Relaxed structures from a DFT study of the reaction O-SiMe3* + H → O-SiMe2(CH2)* + H2 (hydrogen abstraction by a radical; following O-H* + SiMe3(NMe2) → O-SiMe3* + HNMe2; the grafted Si is bonded to one O of the surface) on α-cristobalite SiO2(101) with 4.9 single silanols per nm²

They can include metastable forms and reference structures, such as a clean host or a free molecule. Learned potentials proposed many of the starting structures, and made any amorphous part.

A slab (C3H24O64Si33), relaxed in r2SCAN+rVV10 with the first 40 atoms held:
124
Lattice="12.8567 0 0 -2.0524 12.6918 0 0 0 25" pbc="T T F"
H 7.08 2.814 6
H 3.353 5.987 6
H -0.375 9.16 6
H 8.755 12.333 6
H 1.73 0.184 6.474
H 10.859 3.357 6.474
H 7.132 6.53 6.474
H 3.405 9.703 6.474
O 5.86 1.102 7.332
O 2.133 4.275 7.332
O 11.262 7.448 7.332
O 7.535 10.621 7.332
Si 6.589 2.542 7.355
Si 2.862 5.715 7.355
Si -0.866 8.888 7.355
Si 8.264 12.061 7.355
Si 2.254 0.295 7.843
O 9.267 0.518 7.774
Si 11.383 3.467 7.843
O 5.539 3.691 7.774
Si 7.656 6.64 7.843
O 1.812 6.864 7.774
Si 3.929 9.813 7.843
O 10.941 10.037 7.774
O 0 2.816 7.898
O 9.129 5.989 7.898
O 5.402 9.162 7.898
O 1.675 12.335 7.898
Si 5.232 0.017 8.345
O 2.383 1.84 8.29
Si 1.505 3.19 8.345
O 11.512 5.013 8.29
Si 10.634 6.363 8.345
O 7.785 8.186 8.29
Si 6.907 9.536 8.345
O 4.058 11.358 8.29
O 7.806 2.577 8.414
O 4.078 5.75 8.414
O 0.351 8.923 8.414
O 9.481 12.096 8.414
Si 10.775 11.238 8.848
Si 9.108 1.72 8.852
O 10.408 2.678 8.862
Si 5.378 4.893 8.854
O 6.681 5.848 8.863
Si 1.649 8.066 8.854
O 2.953 9.019 8.865
O -0.773 12.187 8.866
O 5.252 0.616 9.845
O 1.533 3.832 9.823
O 10.671 7.011 9.819
O 6.924 10.174 9.826
O 10.52 10.664 10.334
O 8.944 1.153 10.355
O 5.194 4.328 10.358
O 1.446 7.499 10.354
O 0.142 2.113 11.236
O 9.214 5.331 11.206
Si 4.622 0.382 11.311
Si 0.88 3.555 11.266
Si 9.998 6.747 11.254
O 5.475 8.516 11.251
Si 6.268 9.93 11.276
O 1.765 11.669 11.331
O 3.615 1.606 11.635
O -0.171 4.732 11.613
O 8.973 7.943 11.596
O 5.261 11.141 11.626
Si 9.43 1.371 11.886
Si 5.68 4.538 11.891
Si 1.924 7.676 11.891
Si 11.05 10.825 11.851
O -0.341 10.168 11.971
O 10.902 0.758 12.137
O 7.154 3.929 12.127
O 3.403 7.072 12.102
O 9.545 2.938 12.26
O 5.788 6.102 12.278
O 2.02 9.227 12.333
O -1.652 12.378 12.273
O 5.785 0.402 12.433
Si 12.458 1.087 12.378
O 2.047 3.602 12.385
Si 8.701 4.308 12.36
O 11.158 6.751 12.383
Si 4.939 7.472 12.375
O 7.437 9.93 12.391
Si 1.161 10.599 12.387
Si -0.392 5.871 12.745
O 8.374 0.608 12.832
Si 3.37 2.749 12.755
O 4.637 3.748 12.845
O 0.892 6.85 12.829
Si 8.747 9.057 12.752
O 10.025 10.049 12.834
Si 5.084 12.264 12.789
O -0.15 1.772 13.838
O 8.923 5.021 13.812
O 5.086 8.159 13.845
O 1.226 11.248 13.859
H 0.769 1.769 14.145
O 3.001 2.057 14.186
H 9.823 4.97 14.164
O -0.75 5.168 14.171
H 5.98 8.214 14.207
O 8.424 8.326 14.168
O 4.976 11.577 14.249
H -0.383 4.293 14.339
H 8.711 7.411 14.267
H 4.682 10.663 14.292
H 3.464 1.245 14.415
H 0.078 8.455 14.732
H -1.253 9.609 14.876
C -0.306 9.293 15.319
Si 0.931 10.679 15.405
H 2.978 9.301 15.48
H -0.644 12.525 15.875
C 2.544 10.084 16.11
H 3.267 10.897 16.194
H -0.518 8.917 16.323
C 0.246 12.12 16.363
H 3.022 0.238 16.484
H 2.403 9.657 17.106
H -0.048 11.804 17.367

A slab (C3H24O64Si33), relaxed in r2SCAN+rVV10 with the first 40 atoms held:
124
Lattice="12.8567 0 0 -2.0524 12.6918 0 0 0 25" pbc="T T F"
H 7.08 2.814 6
H 3.353 5.987 6
H -0.375 9.16 6
H 8.755 12.333 6
H 1.73 0.184 6.474
H 10.859 3.357 6.474
H 7.132 6.53 6.474
H 3.405 9.703 6.474
O 5.86 1.102 7.332
O 2.133 4.275 7.332
O 11.262 7.448 7.332
O 7.535 10.621 7.332
Si 6.589 2.542 7.355
Si 2.862 5.715 7.355
Si -0.866 8.888 7.355
Si 8.264 12.061 7.355
Si 2.254 0.295 7.843
O 9.267 0.518 7.774
Si 11.383 3.467 7.843
O 5.539 3.691 7.774
Si 7.656 6.64 7.843
O 1.812 6.864 7.774
Si 3.929 9.813 7.843
O 10.941 10.037 7.774
O 0 2.816 7.898
O 9.129 5.989 7.898
O 5.402 9.162 7.898
O 1.675 12.335 7.898
Si 5.232 0.017 8.345
O 2.383 1.84 8.29
Si 1.505 3.19 8.345
O 11.512 5.013 8.29
Si 10.634 6.363 8.345
O 7.785 8.186 8.29
Si 6.907 9.536 8.345
O 4.058 11.358 8.29
O 7.806 2.577 8.414
O 4.078 5.75 8.414
O 0.351 8.923 8.414
O 9.481 12.096 8.414
Si 10.775 11.238 8.848
Si 9.108 1.72 8.852
O 10.408 2.678 8.862
Si 5.378 4.893 8.854
O 6.681 5.848 8.863
Si 1.649 8.066 8.854
O 2.953 9.019 8.865
O -0.773 12.187 8.866
O 5.252 0.619 9.844
O 1.532 3.832 9.823
O 10.669 7.011 9.82
O 6.924 10.176 9.824
O 10.525 10.664 10.335
O 8.941 1.151 10.353
O 5.194 4.327 10.358
O 1.448 7.498 10.354
O 0.135 2.121 11.237
O 9.211 5.335 11.211
O 5.473 8.517 11.245
Si 4.62 0.387 11.309
Si 0.878 3.559 11.266
Si 9.995 6.75 11.255
Si 6.264 9.932 11.272
O 1.759 11.676 11.327
O 3.614 1.611 11.633
O -0.168 4.74 11.612
O 8.973 7.948 11.597
O 5.257 11.142 11.622
Si 9.426 1.37 11.885
Si 5.678 4.538 11.891
Si 1.925 7.68 11.891
Si 11.05 10.831 11.853
O -0.341 10.176 11.984
O 10.898 0.758 12.137
O 7.152 3.929 12.129
O 3.403 7.077 12.108
O 9.543 2.938 12.257
O 5.788 6.103 12.274
O 2.022 9.233 12.325
O -1.654 12.385 12.271
O 5.782 0.404 12.432
Si 12.453 1.092 12.378
O 2.044 3.603 12.386
Si 8.699 4.307 12.362
O 11.156 6.755 12.384
Si 4.941 7.474 12.372
O 7.433 9.934 12.389
Si 1.165 10.606 12.387
Si -0.392 5.877 12.745
O 8.37 0.607 12.831
Si 3.368 2.751 12.756
O 4.634 3.751 12.845
O 0.889 6.862 12.832
Si 8.744 9.064 12.751
O 10.02 10.056 12.834
Si 5.079 12.263 12.787
O -0.158 1.775 13.839
O 8.923 5.014 13.816
O 5.101 8.164 13.84
O 1.246 11.252 13.861
H 0.761 1.774 14.145
O 2.999 2.058 14.186
H 9.823 4.963 14.165
O -0.75 5.174 14.171
H 5.998 8.206 14.197
O 8.414 8.335 14.168
O 4.966 11.57 14.243
H -0.375 4.304 14.343
H 8.722 7.429 14.281
H 4.712 10.642 14.277
H 3.459 1.245 14.418
H -0.101 8.561 14.678
H -1.317 9.804 14.982
H 2.944 9.159 15.334
C -0.372 9.388 15.339
Si 0.98 10.664 15.404
C 2.564 9.915 16.026
H -0.399 12.631 16.011
H 3.335 10.676 16.163
H -0.547 8.968 16.333
C 0.477 12.131 16.432
H 3.334 0.173 16.521
H 2.407 9.424 16.99
H 0.218 11.818 17.446

A slab (C3H24O64Si33), relaxed in r2SCAN+rVV10 with the first 40 atoms held:
124
Lattice="12.8567 0 0 -2.0524 12.6918 0 0 0 25" pbc="T T F"
H 7.08 2.814 6
H 3.353 5.987 6
H -0.375 9.16 6
H 8.755 12.333 6
H 1.73 0.184 6.474
H 10.859 3.357 6.474
H 7.132 6.53 6.474
H 3.405 9.703 6.474
O 5.86 1.102 7.332
O 2.133 4.275 7.332
O 11.262 7.448 7.332
O 7.535 10.621 7.332
Si 6.589 2.542 7.355
Si 2.862 5.715 7.355
Si -0.866 8.888 7.355
Si 8.264 12.061 7.355
Si 2.254 0.295 7.843
O 9.267 0.518 7.774
Si 11.383 3.467 7.843
O 5.539 3.691 7.774
Si 7.656 6.64 7.843
O 1.812 6.864 7.774
Si 3.929 9.813 7.843
O 10.941 10.037 7.774
O 0 2.816 7.898
O 9.129 5.989 7.898
O 5.402 9.162 7.898
O 1.675 12.335 7.898
Si 5.232 0.017 8.345
O 2.383 1.84 8.29
Si 1.505 3.19 8.345
O 11.512 5.013 8.29
Si 10.634 6.363 8.345
O 7.785 8.186 8.29
Si 6.907 9.536 8.345
O 4.058 11.358 8.29
O 7.806 2.577 8.414
O 4.078 5.75 8.414
O 0.351 8.923 8.414
O 9.481 12.096 8.414
Si 10.775 11.238 8.847
Si 9.109 1.72 8.852
O 10.408 2.678 8.863
Si 5.379 4.893 8.854
O 6.681 5.848 8.863
Si 1.649 8.065 8.853
O 2.953 9.019 8.865
O -0.773 12.188 8.866
O 5.251 0.617 9.845
O 1.53 3.833 9.823
O 10.668 7.012 9.819
O 6.924 10.176 9.824
O 10.525 10.664 10.334
O 8.943 1.15 10.353
O 5.195 4.328 10.358
O 1.449 7.495 10.353
O 0.136 2.12 11.238
O 9.21 5.337 11.212
O 5.47 8.52 11.246
Si 4.619 0.389 11.311
Si 0.877 3.56 11.266
Si 9.995 6.752 11.256
Si 6.263 9.935 11.272
O 1.755 11.679 11.334
O 3.617 1.617 11.632
O -0.171 4.739 11.615
O 8.972 7.949 11.598
O 5.257 11.146 11.62
Si 9.428 1.371 11.884
Si 5.68 4.542 11.891
Si 1.926 7.679 11.889
Si 11.05 10.831 11.853
O -0.342 10.172 11.985
O 10.9 0.757 12.136
O 7.153 3.93 12.13
O 3.404 7.075 12.108
O 9.544 2.939 12.254
O 5.791 6.107 12.273
O 2.024 9.232 12.32
O -1.652 12.385 12.27
O 5.782 0.405 12.433
Si 12.455 1.091 12.379
O 2.044 3.606 12.385
Si 8.7 4.308 12.363
O 11.156 6.757 12.384
Si 4.941 7.476 12.373
O 7.432 9.935 12.39
Si 1.164 10.602 12.389
Si -0.393 5.879 12.745
O 8.371 0.61 12.831
Si 3.37 2.756 12.754
O 4.634 3.758 12.846
O 0.891 6.86 12.83
Si 8.743 9.065 12.751
O 10.019 10.058 12.834
Si 5.08 12.265 12.787
O -0.156 1.773 13.841
O 8.925 5.01 13.818
O 5.098 8.165 13.842
O 1.242 11.24 13.866
H 0.762 1.771 14.148
O 3.003 2.06 14.183
H 9.827 4.961 14.165
O -0.75 5.181 14.174
H 5.995 8.215 14.197
O 8.415 8.34 14.169
O 4.971 11.573 14.243
H 8.725 7.434 14.284
H 4.7 10.65 14.279
H 3.465 1.246 14.409
H -0.368 4.315 14.352
H 0.005 8.49 14.695
H -1.28 9.681 14.928
C -0.329 9.319 15.324
Si 0.956 10.662 15.409
H 2.967 9.216 15.461
H -0.56 12.541 15.948
C 2.555 10.008 16.094
H 3.302 10.801 16.18
H -0.516 8.916 16.323
C 0.338 12.112 16.399
H 3.14 0.21 16.492
H 2.404 9.585 17.09
H 0.078 11.802 17.414

A slab (C3H24O64Si33), relaxed in r2SCAN+rVV10 with the first 40 atoms held:
124
Lattice="12.8567 0 0 -2.0524 12.6918 0 0 0 25" pbc="T T F"
H 7.08 2.814 6
H 3.353 5.987 6
H -0.375 9.16 6
H 8.755 12.333 6
H 1.73 0.184 6.474
H 10.859 3.357 6.474
H 7.132 6.53 6.474
H 3.405 9.703 6.474
O 5.86 1.102 7.332
O 2.133 4.275 7.332
O 11.262 7.448 7.332
O 7.535 10.621 7.332
Si 6.589 2.542 7.355
Si 2.862 5.715 7.355
Si -0.866 8.888 7.355
Si 8.264 12.061 7.355
Si 2.254 0.294 7.843
O 9.266 0.518 7.774
Si 11.383 3.467 7.843
O 5.539 3.691 7.774
Si 7.656 6.64 7.843
O 1.812 6.864 7.774
Si 3.929 9.813 7.843
O 10.942 10.037 7.774
O 0 2.816 7.898
O 9.129 5.989 7.898
O 5.402 9.162 7.898
O 1.675 12.335 7.898
Si 5.232 0.017 8.345
O 2.383 1.84 8.29
Si 1.505 3.19 8.345
O 11.512 5.013 8.29
Si 10.634 6.363 8.345
O 7.785 8.186 8.29
Si 6.907 9.536 8.345
O 4.058 11.358 8.29
O 7.806 2.577 8.414
O 4.078 5.75 8.414
O 0.351 8.923 8.414
O 9.48 12.096 8.414
Si 10.774 11.237 8.848
Si 9.108 1.719 8.853
O 10.408 2.677 8.863
Si 5.378 4.894 8.853
O 6.681 5.848 8.863
Si 1.65 8.065 8.853
O 2.952 9.02 8.864
O -0.775 12.188 8.866
O 5.255 0.629 9.84
O 1.526 3.821 9.83
O 10.667 7.009 9.821
O 6.929 10.182 9.821
O 10.525 10.655 10.333
O 8.936 1.152 10.355
O 5.192 4.335 10.358
O 1.459 7.49 10.351
O 9.219 5.327 11.215
O 5.47 8.519 11.229
Si 4.606 0.399 11.299
O 0.106 2.135 11.258
Si 0.869 3.563 11.276
Si 9.993 6.749 11.256
Si 6.261 9.934 11.263
O 1.73 11.697 11.288
O 3.616 1.634 11.627
O -0.157 4.763 11.621
O 8.961 7.941 11.593
O 5.249 11.14 11.609
Si 9.41 1.361 11.891
Si 5.678 4.55 11.89
Si 1.931 7.7 11.887
Si 11.044 10.825 11.854
O -0.347 10.173 11.993
O 10.88 0.746 12.145
O 7.148 3.935 12.127
O 3.406 7.095 12.13
O 9.529 2.927 12.27
O 5.791 6.115 12.274
O 2.035 9.261 12.28
O -1.666 12.383 12.256
O 5.762 0.397 12.43
Si 12.436 1.085 12.385
O 2.031 3.595 12.402
Si 8.697 4.304 12.366
O 11.15 6.765 12.387
Si 4.948 7.488 12.371
O 7.426 9.935 12.385
Si 1.164 10.622 12.361
Si -0.386 5.904 12.749
Si 8.734 9.059 12.745
O 8.348 0.596 12.831
Si 3.371 2.763 12.76
O 4.63 3.772 12.845
O 0.886 6.9 12.832
O 10.016 10.044 12.832
Si 5.055 12.25 12.78
O 8.916 5.014 13.819
O 5.145 8.196 13.829
O 1.265 11.282 13.821
O -0.175 1.74 13.858
H 0.739 1.719 14.172
O 3.031 2.073 14.197
H 9.812 4.952 14.178
O -0.737 5.213 14.182
H 6.048 8.194 14.176
O 8.391 8.328 14.158
H 4.851 10.572 14.232
O 4.901 11.534 14.223
H 8.704 7.424 14.274
H -0.307 4.379 14.393
H 3.608 1.364 14.497
H 1.31 8.399 15.119
H -1.26 10.053 15.166
H 2.887 9.147 15.362
Si 1.073 10.845 15.417
H -1.222 11.771 15.562
C 1.842 9.172 15.679
C -0.752 10.806 15.774
H 2.95 12.324 16.026
H 3.45 0.413 16.413
C 1.941 12.156 16.412
H 1.808 8.893 16.735
H -0.945 10.568 16.823
H 2.035 11.851 17.457

A slab (C3H23O64Si33, net moment 1 μB), relaxed in r2SCAN+rVV10 with the first 40 atoms held:
123
Lattice="12.8567 0 0 -2.0524 12.6918 0 0 0 25" pbc="T T F"
H 7.08 2.814 6
H 3.353 5.987 6
H -0.375 9.16 6
H 8.755 12.333 6
H 1.73 0.184 6.474
H 10.859 3.357 6.474
H 7.132 6.53 6.474
H 3.405 9.703 6.474
O 5.86 1.102 7.332
O 2.133 4.275 7.332
O 11.262 7.448 7.332
O 7.535 10.621 7.332
Si 6.589 2.542 7.355
Si 2.862 5.715 7.355
Si -0.866 8.888 7.355
Si 8.264 12.061 7.355
Si 2.254 0.294 7.843
O 9.266 0.518 7.774
Si 11.383 3.467 7.843
O 5.539 3.691 7.774
Si 7.656 6.64 7.843
O 1.812 6.864 7.774
Si 3.929 9.813 7.843
O 10.942 10.037 7.774
O 0 2.816 7.898
O 9.129 5.989 7.898
O 5.402 9.162 7.898
O 1.675 12.335 7.898
Si 5.232 0.017 8.345
O 2.383 1.84 8.29
Si 1.505 3.19 8.345
O 11.512 5.013 8.29
Si 10.634 6.363 8.345
O 7.785 8.186 8.29
Si 6.907 9.536 8.345
O 4.058 11.358 8.29
O 7.806 2.577 8.414
O 4.078 5.75 8.414
O 0.351 8.923 8.414
O 9.48 12.096 8.414
Si 10.774 11.237 8.848
Si 9.108 1.719 8.853
O 10.408 2.677 8.863
Si 5.378 4.893 8.855
O 6.681 5.847 8.864
Si 1.65 8.065 8.854
O 2.953 9.019 8.864
O -0.775 12.187 8.866
O 5.251 0.642 9.837
O 1.528 3.829 9.824
O 10.67 7.008 9.821
O 6.934 10.174 9.824
O 10.519 10.66 10.334
O 8.941 1.15 10.356
O 5.19 4.332 10.36
O 1.455 7.493 10.354
O 0.12 2.123 11.242
O 9.222 5.32 11.211
O 5.487 8.499 11.235
O 1.759 11.663 11.243
Si 4.609 0.381 11.296
Si 0.874 3.557 11.268
Si 9.998 6.741 11.255
Si 6.272 9.917 11.268
O -0.161 4.747 11.618
O 8.967 7.933 11.596
O 5.256 11.119 11.614
O 3.599 1.59 11.662
Si 9.416 1.357 11.892
Si 5.675 4.532 11.894
Si 1.928 7.689 11.891
Si 11.047 10.824 11.852
O -0.341 10.173 11.974
O 10.889 0.749 12.148
O 7.151 3.928 12.125
O 3.406 7.088 12.123
O 9.53 2.923 12.275
O 5.781 6.094 12.294
O 2.029 9.247 12.302
Si 1.171 10.617 12.334
O -1.664 12.379 12.266
O 5.772 0.38 12.42
Si 12.446 1.087 12.381
O 2.042 3.593 12.385
Si 8.698 4.3 12.364
O 11.155 6.754 12.387
Si 4.948 7.474 12.376
O 7.437 9.926 12.39
Si -0.386 5.886 12.748
Si 8.746 9.05 12.75
O 8.356 0.583 12.828
Si 3.362 2.743 12.775
O 4.638 3.733 12.846
O 0.888 6.879 12.834
O 10.028 10.036 12.836
Si 5.064 12.238 12.776
O -0.156 1.763 13.844
O 8.918 5.016 13.815
O 5.136 8.187 13.833
O 1.274 11.328 13.764
H 0.767 1.777 14.138
O 2.968 2.108 14.22
H 9.818 4.963 14.167
O -0.741 5.186 14.177
H 6.036 8.179 14.187
O 8.41 8.317 14.164
H 4.869 10.566 14.234
O 4.907 11.528 14.224
H 8.703 7.403 14.263
H -0.351 4.324 14.357
H 3.525 1.431 14.63
H 1.252 8.701 15.402
H -1.251 10.499 15.375
Si 1.125 11.161 15.401
H -1.099 12.25 15.502
H 2.863 9.403 15.567
H 5.192 0.026 15.832
C -0.674 11.302 15.841
C 1.822 9.503 15.881
C 2.109 12.543 16.132
H -0.826 11.235 16.921
H 3.824 0.457 16.968
H 1.778 9.344 16.961

A slab (C3H23O64Si33, net moment 1 μB), relaxed in r2SCAN+rVV10 with the first 40 atoms held:
123
Lattice="12.8567 0 0 -2.0524 12.6918 0 0 0 25" pbc="T T F"
H 7.08 2.814 6
H 3.353 5.987 6
H -0.375 9.16 6
H 8.755 12.333 6
H 1.73 0.184 6.474
H 10.859 3.357 6.474
H 7.132 6.53 6.474
H 3.405 9.703 6.474
O 5.86 1.102 7.332
O 2.133 4.275 7.332
O 11.262 7.448 7.332
O 7.535 10.621 7.332
Si 6.589 2.542 7.355
Si 2.862 5.715 7.355
Si -0.866 8.888 7.355
Si 8.264 12.061 7.355
Si 2.254 0.294 7.843
O 9.266 0.518 7.774
Si 11.383 3.467 7.843
O 5.539 3.691 7.774
Si 7.656 6.64 7.843
O 1.812 6.864 7.774
Si 3.929 9.813 7.843
O 10.942 10.037 7.774
O 0 2.816 7.898
O 9.129 5.989 7.898
O 5.402 9.162 7.898
O 1.675 12.335 7.898
Si 5.232 0.017 8.345
O 2.383 1.84 8.29
Si 1.505 3.19 8.345
O 11.512 5.013 8.29
Si 10.634 6.363 8.345
O 7.785 8.186 8.29
Si 6.907 9.536 8.345
O 4.058 11.358 8.29
O 7.806 2.577 8.414
O 4.078 5.75 8.414
O 0.351 8.923 8.414
O 9.48 12.096 8.414
Si 10.775 11.237 8.849
Si 9.107 1.719 8.853
O 10.408 2.676 8.863
Si 5.379 4.894 8.853
O 6.681 5.848 8.863
Si 1.65 8.065 8.853
O 2.953 9.02 8.864
O -0.775 12.188 8.866
O 5.257 0.63 9.84
O 1.528 3.821 9.829
O 10.667 7.01 9.82
O 6.928 10.179 9.822
O 10.528 10.658 10.335
O 8.93 1.152 10.354
O 5.194 4.335 10.358
O 1.455 7.493 10.353
O 9.213 5.33 11.213
O 5.465 8.52 11.232
Si 4.606 0.397 11.297
O 0.1 2.135 11.252
Si 0.868 3.561 11.273
Si 9.991 6.75 11.254
Si 6.259 9.934 11.264
O 1.733 11.692 11.282
O 3.612 1.63 11.622
O -0.159 4.762 11.613
O 8.963 7.945 11.591
O 5.249 11.142 11.61
Si 9.405 1.364 11.889
Si 5.674 4.551 11.892
Si 1.924 7.7 11.89
Si 11.042 10.832 11.858
O -0.349 10.182 12.007
O 10.874 0.747 12.139
O 7.145 3.94 12.136
O 3.399 7.095 12.13
O 9.526 2.93 12.267
O 5.784 6.116 12.277
O 2.027 9.26 12.288
O -1.672 12.39 12.261
O 5.759 0.396 12.431
Si 12.428 1.09 12.382
O 2.027 3.59 12.402
Si 8.695 4.308 12.366
O 11.148 6.763 12.386
Si 4.941 7.489 12.373
O 7.423 9.933 12.388
Si 1.165 10.627 12.363
Si -0.39 5.898 12.746
Si 8.734 9.06 12.745
O 8.343 0.6 12.832
Si 3.367 2.757 12.758
O 4.624 3.769 12.842
O 0.879 6.896 12.832
O 10.012 10.05 12.835
Si 5.053 12.252 12.781
O 8.923 5.019 13.818
O 5.133 8.197 13.832
O 1.281 11.302 13.817
O -0.191 1.759 13.851
H 0.709 1.688 14.197
O 3.037 2.059 14.192
H 9.824 4.967 14.166
O -0.743 5.194 14.173
H 6.034 8.193 14.183
O 8.398 8.326 14.159
H 4.844 10.573 14.231
O 4.903 11.535 14.224
H 8.701 7.417 14.266
H -0.347 4.335 14.355
H 3.595 1.321 14.458
H 1.094 8.443 15.106
H -1.511 10.4 15.202
H 2.715 9.089 15.368
Si 1.027 10.9 15.414
C 1.67 9.174 15.679
C -0.782 10.998 15.742
H 2.986 12.243 16.072
H 3.538 0.442 16.417
C 1.957 12.148 16.429
H -1.219 11.65 16.493
H 1.607 8.89 16.732
H 1.997 11.835 17.475

A slab (C3H23O64Si33, net moment 1 μB), relaxed in r2SCAN+rVV10 with the first 40 atoms held:
123
Lattice="12.8567 0 0 -2.0524 12.6918 0 0 0 25" pbc="T T F"
H 7.08 2.814 6
H 3.353 5.987 6
H -0.375 9.16 6
H 8.755 12.333 6
H 1.73 0.184 6.474
H 10.859 3.357 6.474
H 7.132 6.53 6.474
H 3.405 9.703 6.474
O 5.86 1.102 7.332
O 2.133 4.275 7.332
O 11.262 7.448 7.332
O 7.535 10.621 7.332
Si 6.589 2.542 7.355
Si 2.862 5.715 7.355
Si -0.866 8.888 7.355
Si 8.264 12.061 7.355
Si 2.254 0.294 7.843
O 9.266 0.518 7.774
Si 11.383 3.467 7.843
O 5.539 3.691 7.774
Si 7.656 6.64 7.843
O 1.812 6.864 7.774
Si 3.929 9.813 7.843
O 10.942 10.037 7.774
O 0 2.816 7.898
O 9.129 5.989 7.898
O 5.402 9.162 7.898
O 1.675 12.335 7.898
Si 5.232 0.017 8.345
O 2.383 1.84 8.29
Si 1.505 3.19 8.345
O 11.512 5.013 8.29
Si 10.634 6.363 8.345
O 7.785 8.186 8.29
Si 6.907 9.536 8.345
O 4.058 11.358 8.29
O 7.806 2.577 8.414
O 4.078 5.75 8.414
O 0.351 8.923 8.414
O 9.48 12.096 8.414
Si 10.775 11.237 8.849
Si 9.107 1.719 8.854
O 10.408 2.677 8.863
Si 5.379 4.894 8.853
O 6.681 5.848 8.863
Si 1.65 8.065 8.853
O 2.953 9.02 8.864
O -0.775 12.188 8.866
O 5.257 0.631 9.839
O 1.528 3.822 9.829
O 10.668 7.01 9.82
O 6.927 10.178 9.823
O 10.527 10.658 10.335
O 8.934 1.153 10.356
O 5.193 4.335 10.358
O 1.454 7.492 10.352
O 9.215 5.327 11.21
O 5.463 8.519 11.233
Si 4.607 0.396 11.296
O 0.103 2.133 11.251
Si 0.867 3.56 11.273
Si 9.991 6.748 11.253
Si 6.259 9.932 11.266
O 1.737 11.69 11.28
O 3.611 1.628 11.623
O -0.161 4.759 11.615
O 8.959 7.94 11.59
O 5.249 11.14 11.614
Si 9.407 1.364 11.892
Si 5.674 4.55 11.891
Si 1.924 7.698 11.888
Si 11.042 10.828 11.858
O -0.348 10.178 11.999
O 10.877 0.748 12.147
O 7.145 3.939 12.134
O 3.398 7.091 12.128
O 9.526 2.93 12.271
O 5.784 6.114 12.279
O 2.029 9.258 12.287
O -1.67 12.387 12.258
O 5.76 0.397 12.429
Si 12.432 1.088 12.383
O 2.027 3.59 12.401
Si 8.694 4.308 12.365
O 11.147 6.761 12.386
Si 4.939 7.487 12.373
O 7.422 9.928 12.39
Si 1.165 10.624 12.359
Si -0.392 5.897 12.745
Si 8.734 9.055 12.745
O 8.345 0.599 12.832
Si 3.366 2.757 12.757
O 4.625 3.766 12.841
O 0.878 6.894 12.831
O 10.012 10.045 12.832
Si 5.054 12.252 12.783
O 8.92 5.024 13.815
O 5.126 8.193 13.833
O 1.281 11.298 13.813
O -0.178 1.754 13.851
H 0.734 1.715 14.173
O 3.03 2.061 14.192
H 9.82 4.971 14.166
O -0.745 5.196 14.174
H 6.026 8.195 14.186
O 8.405 8.32 14.159
H 4.827 10.58 14.238
O 4.903 11.541 14.228
H 8.691 7.403 14.254
H -0.346 4.34 14.361
H 3.595 1.333 14.47
H 1.058 8.425 15.099
H 2.666 9.08 15.405
H -1.517 10.109 15.433
Si 0.965 10.879 15.397
C 1.612 9.162 15.686
C -0.859 10.944 15.653
H -1.383 11.832 15.996
H 2.868 12.278 16.096
H 3.386 0.426 16.42
C 1.837 12.148 16.438
H 1.522 8.881 16.738
H 1.871 11.834 17.483
